Relaxed structures from a DFT study of F on S's site in free-standing monolayer GaS

They can include metastable forms and reference structures, such as a clean host or a free molecule. Learned potentials proposed many of the starting structures, and made any amorphous part.

A slab (FGa72S71, net moment 1 μB), relaxed in HSE06:
144
Lattice="21.5908 0 0 -10.7954 18.6982 0 0 0 21" pbc="T T F"
S -8.948 17.631 8.147
S 8.955 17.631 8.15
S 0.001 2.033 8.201
S -1.788 5.197 8.235
S 1.795 5.195 8.244
S -3.591 8.308 8.24
S 0.004 8.319 8.238
S 3.598 8.308 8.241
S 7.197 8.3 8.247
S 10.799 8.297 8.247
S 14.4 8.299 8.246
S -5.389 11.419 8.236
S -1.795 11.432 8.241
S 1.802 11.432 8.242
S 5.396 11.42 8.237
S 8.997 11.414 8.232
S 12.601 11.413 8.231
S -7.184 14.528 8.227
S -3.592 14.546 8.242
S 3.599 14.546 8.243
S 7.191 14.528 8.227
S 10.799 14.532 8.219
S 0.004 14.551 8.247
S -5.389 17.66 8.245
S 5.396 17.661 8.248
S 3.591 2.078 8.255
S 7.188 2.082 8.27
S 10.798 2.08 8.269
S 14.408 2.082 8.27
S 18.006 2.078 8.252
S 5.397 5.186 8.256
S 8.997 5.187 8.26
S 12.6 5.187 8.26
S 16.2 5.186 8.256
S -1.795 17.667 8.254
S 1.803 17.667 8.254
Ga 10.8 18.593 9.212
Ga 10.799 -0.001 9.326
Ga 14.4 -0.002 9.323
Ga -1.761 3.102 9.27
Ga 1.763 3.096 9.27
Ga 5.384 3.115 9.333
Ga 8.994 3.114 9.333
Ga 12.603 3.114 9.332
Ga 16.214 3.114 9.332
Ga -3.59 6.232 9.307
Ga 0.001 6.244 9.306
Ga 3.6 6.233 9.31
Ga 7.197 6.227 9.32
Ga 10.799 6.226 9.322
Ga 14.4 6.227 9.32
Ga -5.392 9.346 9.305
Ga 5.399 9.346 9.306
Ga 8.999 9.342 9.307
Ga 12.599 9.342 9.306
Ga -1.796 9.356 9.305
Ga 1.803 9.356 9.306
Ga -7.192 12.456 9.298
Ga -3.596 12.468 9.305
Ga 0.004 12.472 9.308
Ga 3.604 12.468 9.306
Ga 7.199 12.457 9.299
Ga 10.799 12.457 9.29
Ga -8.99 15.583 9.274
Ga -5.397 15.577 9.303
Ga -1.797 15.586 9.314
Ga 1.804 15.586 9.314
Ga 5.405 15.578 9.305
Ga 8.996 15.583 9.275
Ga -7.208 18.681 9.293
Ga -3.598 18.696 9.323
Ga 7.215 18.684 9.294
Ga -1.76 3.185 11.729
Ga 1.769 3.192 11.73
Ga -8.999 15.585 11.736
Ga 9.006 15.585 11.738
Ga 10.803 18.659 11.668
Ga 7.184 -0.001 11.782
Ga 10.799 0 11.788
Ga 14.413 0 11.783
Ga 5.352 3.115 11.798
Ga 8.985 3.113 11.795
Ga 12.612 3.113 11.794
Ga 16.246 3.113 11.797
Ga 7.197 6.228 11.782
Ga 10.799 6.226 11.783
Ga 14.402 6.227 11.781
Ga -3.597 6.251 11.769
Ga 0.002 6.268 11.77
Ga 3.608 6.255 11.771
Ga 9 9.344 11.768
Ga 12.599 9.343 11.768
Ga -5.395 9.354 11.767
Ga -1.798 9.366 11.767
Ga 1.805 9.367 11.767
Ga 5.403 9.355 11.768
Ga -7.194 12.461 11.759
Ga -3.6 12.474 11.767
Ga 0.003 12.477 11.769
Ga 3.608 12.475 11.768
Ga 7.202 12.462 11.76
Ga 10.799 12.457 11.75
Ga -5.408 15.583 11.765
Ga -1.801 15.589 11.775
Ga 1.807 15.589 11.776
Ga 5.416 15.584 11.766
Ga -7.241 18.688 11.758
Ga 7.249 18.691 11.759
F 0.003 2.769 12.503
S 3.495 2.077 12.832
S 18.1 2.078 12.833
S -1.796 5.224 12.834
S 1.804 5.23 12.836
S 5.387 5.197 12.85
S 16.212 5.197 12.847
S -3.594 8.323 12.835
S 0.003 8.336 12.837
S 3.602 8.326 12.837
S 7.198 8.31 12.837
S 10.799 8.308 12.838
S 14.401 8.309 12.836
S -5.396 11.428 12.831
S -1.798 11.44 12.833
S 1.805 11.441 12.834
S 5.403 11.429 12.833
S 9.002 11.423 12.825
S 12.597 11.422 12.825
S -7.2 14.533 12.819
S 7.208 14.534 12.822
S 10.799 14.537 12.8
S -3.603 14.551 12.834
S 0.003 14.552 12.838
S 3.61 14.552 12.834
S -9.018 17.641 12.818
S 9.029 17.645 12.816
S -5.425 17.667 12.826
S -1.805 17.664 12.847
S 1.811 17.664 12.848
S 5.432 17.668 12.826
S 7.165 2.077 12.851
S 10.799 2.078 12.853
S 14.431 2.078 12.85
S 8.995 5.193 12.853
S 12.603 5.193 12.853

A slab (FGa72S71, net moment 1 μB), relaxed in HSE06:
144
Lattice="21.5908 0 0 -10.7954 18.6982 0 0 0 21" pbc="T T F"
S 17.941 2.055 8.146
S -1.805 5.25 8.146
S -0.044 2.103 8.203
S 3.593 2.072 8.244
S 7.188 2.077 8.244
S 10.782 2.078 8.238
S 14.371 2.079 8.227
S 8.982 5.199 8.248
S 12.579 5.2 8.233
S 16.181 5.202 8.219
S -3.611 8.329 8.228
S 0.001 8.317 8.246
S 10.781 8.319 8.248
S 14.381 8.322 8.232
S -5.405 11.438 8.238
S -1.799 11.431 8.243
S 12.584 11.437 8.248
S -3.597 14.544 8.244
S 0.002 14.542 8.249
S -7.201 14.551 8.244
S -8.995 17.668 8.245
S -5.395 17.658 8.245
S -1.799 17.658 8.244
S 1.796 17.658 8.243
S 5.393 17.656 8.247
S 1.792 5.187 8.252
S 5.386 5.196 8.259
S 3.593 8.301 8.271
S 7.187 8.314 8.261
S 1.802 11.426 8.254
S 5.397 11.428 8.27
S 8.988 11.434 8.261
S 3.601 14.541 8.254
S 7.203 14.553 8.27
S 10.788 14.553 8.259
S 8.999 17.671 8.252
Ga 19.693 3.173 9.214
Ga -0.002 0.045 9.272
Ga 7.199 0 9.31
Ga 10.795 0.002 9.308
Ga 14.388 0.008 9.304
Ga 17.983 0.023 9.293
Ga 1.76 3.096 9.27
Ga 5.392 3.115 9.313
Ga 8.989 3.118 9.309
Ga 12.582 3.122 9.299
Ga 16.189 3.115 9.274
Ga -3.598 6.237 9.274
Ga -0.024 6.229 9.292
Ga 3.584 6.221 9.333
Ga 7.188 6.235 9.322
Ga 10.786 6.238 9.308
Ga 14.384 6.239 9.29
Ga 5.39 9.348 9.333
Ga -1.808 9.351 9.304
Ga 1.793 9.351 9.323
Ga 8.987 9.355 9.323
Ga 12.586 9.355 9.308
Ga 16.183 9.358 9.299
Ga -7.202 12.472 9.308
Ga -3.6 12.466 9.308
Ga -0.001 12.465 9.315
Ga 3.594 12.468 9.327
Ga 7.195 12.474 9.333
Ga 10.789 12.473 9.322
Ga -8.998 15.588 9.313
Ga -5.396 15.58 9.31
Ga -1.798 15.581 9.311
Ga 1.8 15.583 9.315
Ga 5.393 15.587 9.323
Ga 9 15.602 9.333
Ga -7.192 18.696 9.313
Ga 0.077 -0.001 11.733
Ga 1.844 3.053 11.73
Ga 16.195 3.121 11.737
Ga 19.752 3.136 11.672
Ga 17.991 6.228 11.737
Ga 10.803 0.002 11.77
Ga 14.398 0.014 11.766
Ga 18.005 0.048 11.757
Ga 5.414 3.111 11.774
Ga 8.998 3.117 11.77
Ga 12.588 3.121 11.761
Ga -0.034 6.197 11.757
Ga 3.568 6.193 11.798
Ga 7.188 6.234 11.784
Ga 10.788 6.237 11.769
Ga 14.384 6.239 11.751
Ga -1.809 9.339 11.766
Ga 1.787 9.338 11.782
Ga 5.385 9.341 11.795
Ga 8.988 9.355 11.784
Ga 12.587 9.354 11.769
Ga 16.186 9.352 11.761
Ga -7.196 12.464 11.77
Ga -3.596 12.458 11.77
Ga 0.001 12.46 11.777
Ga 3.595 12.468 11.788
Ga 7.198 12.481 11.795
Ga 10.79 12.474 11.783
Ga -8.984 15.572 11.774
Ga -5.387 15.572 11.771
Ga -1.792 15.578 11.773
Ga 1.804 15.585 11.777
Ga 5.401 15.598 11.782
Ga 9.016 15.629 11.797
Ga -7.169 18.682 11.776
Ga -3.585 18.694 11.772
F 0.595 1.738 12.507
S 3.625 2.064 12.841
S 7.206 2.073 12.84
S 10.795 2.08 12.834
S 14.386 2.091 12.821
S 17.986 2.11 12.818
S 1.742 5.105 12.834
S -1.829 5.181 12.817
S 5.39 5.183 12.85
S 8.991 5.194 12.839
S 12.59 5.2 12.826
S 16.186 5.198 12.799
S -3.613 8.31 12.821
S -0.011 8.281 12.825
S 10.79 8.314 12.839
S 14.387 8.312 12.826
S -5.4 11.426 12.834
S -1.799 11.417 12.836
S 1.796 11.419 12.848
S 12.592 11.431 12.838
S -7.188 14.538 12.84
S -3.591 14.536 12.838
S 0.005 14.54 12.84
S 3.604 14.55 12.848
S 7.211 14.576 12.85
S 10.801 14.556 12.85
S -8.972 17.645 12.841
S -5.378 17.648 12.842
S -1.789 17.657 12.838
S 1.808 17.665 12.835
S 5.417 17.684 12.825
S 9.044 17.754 12.834
S 3.578 8.282 12.85
S 7.191 8.309 12.854
S 5.395 11.429 12.853
S 8.994 11.433 12.854

A slab (FGa72S71, charge -1), relaxed in HSE06:
144
Lattice="21.5908 0 0 -10.7954 18.6982 0 0 0 21" pbc="T T F"
S 17.93 2.039 8.069
S -1.797 5.266 8.069
S -0.052 2.108 8.185
S 7.183 2.075 8.224
S 10.779 2.076 8.213
S 14.367 2.073 8.195
S 5.382 5.195 8.239
S 8.981 5.196 8.228
S 12.581 5.197 8.202
S 16.187 5.197 8.177
S -3.609 8.335 8.196
S 0.007 8.319 8.218
S 7.188 8.312 8.241
S 10.783 8.318 8.224
S 14.385 8.321 8.202
S -5.404 11.441 8.214
S -1.798 11.435 8.216
S 1.805 11.425 8.233
S 8.99 11.435 8.241
S 12.586 11.439 8.229
S -3.601 14.548 8.226
S 0.001 14.542 8.226
S 3.602 14.539 8.233
S -7.202 14.557 8.225
S 10.786 14.558 8.239
S 5.393 17.649 8.218
S -5.403 17.662 8.233
S -1.805 17.659 8.225
S 1.792 17.653 8.216
S 3.573 2.075 8.276
S 1.786 5.157 8.278
S 3.592 8.291 8.256
S 5.399 11.426 8.251
S 7.21 14.558 8.255
S -9.006 17.683 8.276
S 9.021 17.69 8.277
Ga 16.215 3.096 9.224
Ga -3.57 6.223 9.224
Ga 3.601 -0.001 9.336
Ga 7.19 0 9.295
Ga 10.794 0 9.283
Ga 14.393 0.003 9.273
Ga 17.981 0.046 9.27
Ga 0.002 0.106 9.336
Ga 1.708 3.061 9.336
Ga 5.385 3.116 9.305
Ga 8.984 3.111 9.286
Ga 12.587 3.116 9.27
Ga 19.643 3.201 9.256
Ga -0.045 6.219 9.27
Ga 3.574 6.206 9.327
Ga 7.181 6.229 9.301
Ga 10.791 6.233 9.281
Ga 14.4 6.23 9.254
Ga -1.802 9.347 9.274
Ga 1.79 9.344 9.303
Ga 5.386 9.342 9.313
Ga -5.401 9.356 9.271
Ga 8.989 9.354 9.3
Ga 12.593 9.353 9.281
Ga -7.199 12.479 9.287
Ga -3.599 12.466 9.283
Ga 0 12.463 9.291
Ga 3.595 12.467 9.306
Ga 7.197 12.479 9.313
Ga 10.791 12.483 9.301
Ga -9.002 15.595 9.306
Ga -5.401 15.589 9.296
Ga -1.8 15.582 9.29
Ga 1.801 15.583 9.291
Ga 5.397 15.592 9.302
Ga 9.007 15.617 9.327
Ga 10.804 0.001 11.744
Ga 14.404 0.013 11.735
Ga 18.002 0.063 11.74
Ga -1.516 2.944 11.698
Ga 9 3.11 11.746
Ga 12.61 3.114 11.729
Ga 16.267 3.099 11.688
Ga -3.545 6.174 11.689
Ga -0.049 6.19 11.739
Ga 10.8 6.231 11.741
Ga 14.411 6.223 11.713
Ga -5.388 9.337 11.73
Ga -1.805 9.332 11.735
Ga 12.599 9.348 11.742
Ga -7.19 12.467 11.747
Ga -3.595 12.457 11.745
Ga 3.601 -0.001 11.797
Ga 0.006 0.199 11.823
Ga 1.648 3.013 11.824
Ga 5.401 3.109 11.759
Ga 3.563 6.179 11.788
Ga 7.185 6.228 11.762
Ga 1.786 9.332 11.762
Ga 5.383 9.337 11.774
Ga 8.992 9.352 11.76
Ga 0 12.457 11.753
Ga 3.595 12.467 11.766
Ga 7.2 12.485 11.774
Ga 10.794 12.48 11.763
Ga -8.99 15.588 11.76
Ga -5.394 15.581 11.758
Ga -1.794 15.578 11.751
Ga 1.806 15.585 11.752
Ga 5.404 15.601 11.761
Ga 9.025 15.642 11.788
Ga -3.596 18.695 11.758
S 16.211 5.183 12.746
S 3.628 2.091 12.812
S 7.214 2.074 12.821
S 10.807 2.08 12.805
S 14.413 2.092 12.773
S 18.039 2.112 12.769
S -1.803 5.129 12.767
S 1.738 5.135 12.83
S 5.398 5.186 12.838
S 9 5.192 12.809
S 12.606 5.196 12.791
S -3.6 8.284 12.774
S -0.013 8.29 12.803
S 3.581 8.286 12.831
S 7.196 8.309 12.829
S 10.798 8.309 12.81
S 14.398 8.3 12.792
S -5.394 11.416 12.805
S -1.799 11.415 12.808
S 1.796 11.42 12.824
S 5.396 11.428 12.83
S 8.998 11.43 12.829
S 12.598 11.426 12.81
S -7.187 14.533 12.821
S -3.59 14.534 12.813
S 0.006 14.539 12.815
S 3.602 14.548 12.824
S 10.802 14.549 12.839
S 7.209 14.571 12.831
S -8.997 17.634 12.81
S -5.376 17.647 12.837
S -1.787 17.656 12.813
S 1.808 17.664 12.808
S 5.406 17.679 12.803
S 9.015 17.744 12.83
F 0.828 1.609 12.931

A slab (FGa72S71, charge +1), relaxed in r2SCAN+rVV10:
144
Lattice="21.4627 0 0 -10.7314 18.5873 0 0 0 21" pbc="T T F"
S 0.004 2.063 8.117
S 3.601 2.059 8.221
S 17.868 2.059 8.225
S -1.792 5.182 8.226
S 1.797 5.183 8.223
S -8.925 17.537 8.222
S 8.93 17.538 8.222
S 7.16 2.067 8.282
S 10.733 2.067 8.29
S 14.307 2.066 8.28
S 5.375 5.167 8.275
S 8.947 5.164 8.291
S 12.519 5.164 8.29
S 16.092 5.166 8.272
S -3.579 8.262 8.28
S 0.002 8.274 8.255
S 3.583 8.262 8.281
S 7.159 8.261 8.292
S 10.733 8.26 8.296
S 14.308 8.261 8.29
S -5.366 11.357 8.29
S -1.789 11.361 8.279
S 1.792 11.361 8.28
S 5.37 11.357 8.291
S 8.945 11.355 8.292
S 12.521 11.355 8.291
S 10.733 14.447 8.275
S -7.153 14.451 8.282
S -3.574 14.453 8.28
S 0.001 14.456 8.283
S 3.577 14.453 8.28
S 7.156 14.451 8.282
S -5.352 17.546 8.257
S 5.355 17.546 8.255
S -1.784 17.554 8.28
S 1.787 17.554 8.28
Ga 0.003 0.013 9.187
Ga -1.771 3.087 9.189
Ga 1.779 3.089 9.187
Ga 5.372 3.101 9.336
Ga 16.093 3.102 9.335
Ga 0.003 6.21 9.301
Ga 3.586 6.197 9.336
Ga 17.88 6.197 9.336
Ga -1.787 9.299 9.347
Ga 1.79 9.299 9.347
Ga -5.359 15.485 9.348
Ga 5.362 15.485 9.347
Ga 8.946 15.481 9.336
Ga 12.52 15.481 9.336
Ga -7.14 18.58 9.3
Ga -3.57 18.584 9.348
Ga 3.574 18.583 9.347
Ga 7.143 18.577 9.301
Ga 10.733 -0.001 9.36
Ga 8.947 3.1 9.364
Ga 12.519 3.1 9.363
Ga 7.163 6.199 9.363
Ga 10.733 6.196 9.369
Ga 14.304 6.199 9.361
Ga -5.368 9.293 9.363
Ga 5.371 9.294 9.365
Ga 8.946 9.292 9.37
Ga 12.52 9.292 9.369
Ga -3.575 12.391 9.359
Ga 0.002 12.392 9.356
Ga 3.578 12.391 9.36
Ga 7.157 12.387 9.365
Ga 10.733 12.382 9.363
Ga 14.309 12.386 9.364
Ga -1.786 15.488 9.357
Ga 1.789 15.488 9.356
Ga 1.83 3.119 11.626
Ga 19.641 3.117 11.626
Ga 10.733 18.541 11.625
Ga 3.581 -0.002 11.736
Ga 0.002 6.198 11.737
Ga 7.153 18.585 11.736
Ga 7.152 -0.001 11.786
Ga 10.733 0 11.797
Ga 5.353 3.104 11.778
Ga 8.939 3.1 11.803
Ga 12.528 3.099 11.802
Ga 16.116 3.105 11.777
Ga 3.577 6.179 11.778
Ga 7.158 6.196 11.802
Ga 10.734 6.195 11.808
Ga 14.309 6.196 11.8
Ga 17.889 6.177 11.777
Ga -5.363 9.287 11.802
Ga -1.784 9.29 11.784
Ga 1.787 9.29 11.785
Ga 5.367 9.287 11.803
Ga 8.945 9.293 11.809
Ga 12.522 9.293 11.808
Ga -7.157 12.394 11.803
Ga -3.576 12.391 11.797
Ga 0.002 12.389 11.795
Ga 3.579 12.391 11.797
Ga 7.161 12.394 11.803
Ga 10.733 12.388 11.802
Ga -5.366 15.492 11.786
Ga -1.789 15.49 11.795
Ga 1.792 15.49 11.795
Ga 5.368 15.493 11.785
Ga 8.958 15.498 11.778
Ga 12.508 15.497 11.778
Ga 3.583 18.585 11.784
F 0.01 2.06 12.166
S 3.489 2.064 12.815
S 17.98 2.063 12.814
S -1.74 5.083 12.814
S 1.745 5.085 12.815
S -8.985 17.632 12.814
S 8.989 17.632 12.815
S 7.124 2.065 12.862
S 10.734 2.065 12.873
S 14.343 2.064 12.86
S 5.352 5.153 12.865
S 8.939 5.161 12.881
S 12.528 5.16 12.88
S 16.115 5.153 12.865
S -3.559 8.232 12.86
S 0.002 8.231 12.851
S 3.562 8.233 12.861
S 7.151 8.257 12.881
S 10.733 8.26 12.883
S 14.315 8.256 12.879
S -1.786 11.349 12.867
S 1.79 11.349 12.868
S -5.364 11.358 12.873
S 5.367 11.358 12.874
S 8.946 11.364 12.881
S 12.521 11.363 12.881
S -7.168 14.483 12.862
S -3.584 14.461 12.868
S 0.002 14.456 12.869
S 3.587 14.461 12.868
S 7.172 14.484 12.861
S 10.733 14.474 12.865
S -5.39 17.569 12.85
S -1.795 17.558 12.868
S 1.799 17.558 12.867
S 5.393 17.568 12.851

A slab (FGa72S71, charge +1), relaxed in rev-vdW-DF2:
144
Lattice="21.6599 0 0 -10.83 18.7581 0 0 0 21" pbc="T T F"
S -0.001 2.084 8.093
S 3.633 2.079 8.189
S 7.225 2.087 8.242
S 14.436 2.087 8.246
S 18.026 2.079 8.194
S -1.812 5.234 8.192
S 1.812 5.233 8.191
S 5.423 5.216 8.237
S 16.237 5.215 8.242
S -3.615 8.339 8.244
S 0 8.35 8.219
S 3.615 8.339 8.243
S -1.806 11.465 8.239
S 1.808 11.466 8.24
S -7.22 14.584 8.242
S -3.608 14.587 8.238
S 0.001 14.59 8.241
S 3.61 14.587 8.241
S 7.22 14.585 8.245
S 10.829 14.58 8.239
S -9.009 17.698 8.19
S -5.403 17.709 8.217
S -1.801 17.717 8.239
S 1.803 17.717 8.241
S 5.404 17.71 8.222
S 9.008 17.699 8.193
S 10.831 2.088 8.253
S 9.028 5.213 8.255
S 12.633 5.213 8.257
S 7.223 8.338 8.255
S 10.83 8.337 8.261
S 14.437 8.338 8.256
S -5.418 11.461 8.252
S 5.418 11.462 8.253
S 9.025 11.46 8.256
S 12.634 11.46 8.255
Ga 0.001 0.01 9.169
Ga -1.796 3.121 9.17
Ga 1.797 3.121 9.169
Ga 10.831 0 9.338
Ga 5.424 3.133 9.318
Ga 9.028 3.13 9.344
Ga 12.632 3.13 9.347
Ga 16.236 3.133 9.324
Ga 0 6.27 9.288
Ga 3.621 6.258 9.319
Ga 7.228 6.257 9.344
Ga 14.432 6.258 9.347
Ga 18.04 6.258 9.322
Ga -1.805 9.385 9.327
Ga 1.806 9.385 9.327
Ga 5.42 9.38 9.345
Ga 16.241 9.38 9.345
Ga -3.61 12.505 9.337
Ga 0 12.507 9.333
Ga 3.61 12.506 9.338
Ga 7.221 12.501 9.346
Ga 10.83 12.496 9.345
Ga 14.439 12.501 9.344
Ga -5.41 15.628 9.325
Ga -1.803 15.631 9.332
Ga 1.805 15.631 9.334
Ga 5.41 15.628 9.329
Ga 9.026 15.62 9.322
Ga 12.634 15.62 9.319
Ga -7.205 18.749 9.285
Ga 7.206 18.75 9.291
Ga -3.604 18.756 9.325
Ga 3.605 18.756 9.33
Ga 10.83 6.255 9.353
Ga 9.027 9.378 9.352
Ga 12.633 9.378 9.353
Ga 1.85 3.15 11.633
Ga 19.802 3.158 11.634
Ga 10.832 18.701 11.633
Ga 18.047 -0.002 11.748
Ga 0 6.257 11.745
Ga -7.215 18.755 11.743
Ga 7.217 -0.001 11.786
Ga 10.83 0.001 11.799
Ga 14.443 -0.001 11.791
Ga 5.404 3.134 11.782
Ga 9.02 3.129 11.806
Ga 12.639 3.129 11.809
Ga 16.255 3.135 11.788
Ga 3.611 6.239 11.783
Ga 18.048 6.24 11.786
Ga 7.223 6.254 11.805
Ga 10.83 6.253 11.815
Ga 14.436 6.255 11.809
Ga -1.802 9.377 11.788
Ga 1.803 9.377 11.788
Ga 5.415 9.374 11.806
Ga 9.025 9.379 11.814
Ga 12.635 9.379 11.815
Ga 16.245 9.374 11.807
Ga -3.61 12.505 11.797
Ga 0 12.504 11.794
Ga 3.611 12.505 11.799
Ga 7.225 12.508 11.807
Ga 10.83 12.502 11.807
Ga 14.436 12.508 11.806
Ga -5.415 15.635 11.786
Ga -1.806 15.632 11.793
Ga 1.806 15.632 11.795
Ga 5.416 15.635 11.79
Ga 9.038 15.637 11.786
Ga 12.624 15.636 11.783
F 0.009 2.083 12.182
S 3.527 2.082 12.838
S 18.133 2.083 12.844
S -1.762 5.141 12.842
S 1.762 5.137 12.838
S -9.063 17.788 12.839
S 9.067 17.789 12.842
S 7.191 2.083 12.882
S 10.829 2.083 12.895
S 14.468 2.083 12.887
S 5.401 5.202 12.887
S 9.019 5.208 12.903
S 12.639 5.209 12.905
S 16.259 5.204 12.891
S -3.594 8.314 12.885
S 0 8.311 12.872
S 3.594 8.312 12.883
S 7.215 8.333 12.903
S 10.83 8.337 12.907
S 14.445 8.335 12.905
S -5.414 11.464 12.894
S -1.804 11.456 12.886
S 1.804 11.455 12.886
S 5.414 11.463 12.895
S 9.026 11.469 12.904
S 12.635 11.469 12.903
S -7.232 14.615 12.883
S -3.616 14.595 12.885
S 0 14.59 12.886
S 3.617 14.594 12.887
S 7.234 14.615 12.885
S 10.831 14.606 12.889
S -5.436 17.728 12.87
S -1.813 17.719 12.885
S 1.812 17.719 12.888
S 5.438 17.729 12.875

A slab (FGa72S71, net moment 1 μB), relaxed in rev-vdW-DF2:
144
Lattice="21.6599 0 0 -10.83 18.7581 0 0 0 21" pbc="T T F"
S 18.001 2.056 8.124
S -1.805 5.268 8.124
S -0.031 2.102 8.158
S 3.613 2.077 8.209
S 7.217 2.082 8.214
S 10.822 2.083 8.213
S 14.423 2.083 8.204
S 1.801 5.207 8.218
S 5.409 5.213 8.226
S 9.017 5.213 8.222
S 12.625 5.213 8.209
S 16.237 5.215 8.192
S 0.005 8.346 8.215
S 3.609 8.328 8.24
S 7.215 8.339 8.232
S 10.822 8.342 8.222
S 14.433 8.344 8.208
S -3.617 8.352 8.204
S -5.418 11.47 8.213
S -1.801 11.466 8.217
S 1.811 11.462 8.227
S 5.417 11.462 8.241
S 9.021 11.467 8.232
S 12.629 11.469 8.222
S -7.22 14.593 8.214
S -3.605 14.588 8.216
S 0.005 14.586 8.221
S 3.614 14.585 8.227
S 7.227 14.595 8.24
S 10.825 14.594 8.226
S -9.017 17.717 8.209
S -5.407 17.711 8.211
S -1.801 17.713 8.216
S 1.805 17.712 8.216
S 5.41 17.707 8.215
S 9.026 17.72 8.218
Ga 19.775 3.172 9.208
Ga 0.002 0.038 9.253
Ga 10.833 0 9.307
Ga 14.438 0.003 9.304
Ga 18.04 0.015 9.289
Ga 1.773 3.106 9.253
Ga 5.415 3.126 9.308
Ga 9.022 3.125 9.308
Ga 12.628 3.128 9.302
Ga 16.246 3.123 9.276
Ga 3.602 6.241 9.327
Ga -3.607 6.254 9.276
Ga -0.018 6.255 9.289
Ga 7.216 6.253 9.319
Ga 10.826 6.255 9.309
Ga 14.436 6.255 9.293
Ga -5.42 9.384 9.302
Ga -1.809 9.38 9.304
Ga 1.803 9.38 9.32
Ga 5.412 9.376 9.33
Ga 9.021 9.381 9.321
Ga 12.632 9.381 9.309
Ga -7.22 12.508 9.308
Ga -3.609 12.503 9.307
Ga 0.003 12.503 9.314
Ga 3.609 12.506 9.325
Ga 7.221 12.51 9.33
Ga 10.828 12.509 9.319
Ga -9.024 15.632 9.308
Ga -5.41 15.628 9.305
Ga -1.8 15.629 9.309
Ga 1.808 15.631 9.314
Ga 5.413 15.633 9.32
Ga 9.031 15.644 9.327
Ga -7.209 18.752 9.303
Ga -3.605 18.756 9.305
Ga -1.777 3.111 11.687
Ga 1.841 3.076 11.715
Ga 16.258 3.127 11.738
Ga -3.604 6.241 11.738
Ga -10.768 18.751 11.715
Ga 10.839 0 11.768
Ga 14.447 0.008 11.764
Ga 18.06 0.038 11.753
Ga 5.43 3.121 11.768
Ga 9.029 3.124 11.768
Ga 12.635 3.127 11.762
Ga -0.027 6.226 11.753
Ga 3.588 6.216 11.79
Ga 7.215 6.251 11.779
Ga 10.828 6.254 11.769
Ga 14.438 6.254 11.752
Ga -5.416 9.379 11.762
Ga -1.809 9.368 11.764
Ga 1.798 9.368 11.779
Ga 5.407 9.369 11.791
Ga 9.022 9.381 11.782
Ga 12.633 9.38 11.769
Ga -7.216 12.503 11.768
Ga -3.606 12.498 11.767
Ga 0.003 12.499 11.774
Ga 3.61 12.506 11.785
Ga 7.225 12.517 11.791
Ga 10.829 12.511 11.779
Ga -9.012 15.622 11.768
Ga -5.404 15.624 11.765
Ga -1.797 15.627 11.769
Ga 1.812 15.632 11.774
Ga 5.421 15.643 11.778
Ga 9.045 15.669 11.79
Ga -7.196 18.744 11.764
Ga -3.598 18.753 11.765
F 0.521 1.782 12.52
S 14.442 2.092 12.846
S 18.064 2.109 12.835
S -1.819 5.187 12.836
S 16.246 5.21 12.827
S -3.616 8.331 12.846
S 3.624 2.072 12.851
S 7.228 2.077 12.861
S 10.832 2.084 12.859
S 1.756 5.13 12.851
S 5.41 5.197 12.871
S 9.024 5.208 12.862
S 12.636 5.213 12.852
S -0.006 8.312 12.852
S 3.595 8.31 12.873
S 7.218 8.333 12.876
S 10.83 8.337 12.864
S 14.439 8.335 12.852
S -5.414 11.461 12.859
S -1.803 11.453 12.859
S 1.805 11.455 12.872
S 5.416 11.463 12.876
S 9.028 11.467 12.876
S 12.637 11.466 12.862
S -7.21 14.586 12.861
S -3.602 14.583 12.859
S 0.006 14.586 12.863
S 3.617 14.594 12.871
S 7.235 14.616 12.873
S 10.839 14.6 12.871
S -9.007 17.71 12.851
S -5.399 17.707 12.86
S -1.796 17.713 12.859
S 1.815 17.719 12.86
S 5.434 17.734 12.852
S 9.07 17.799 12.851
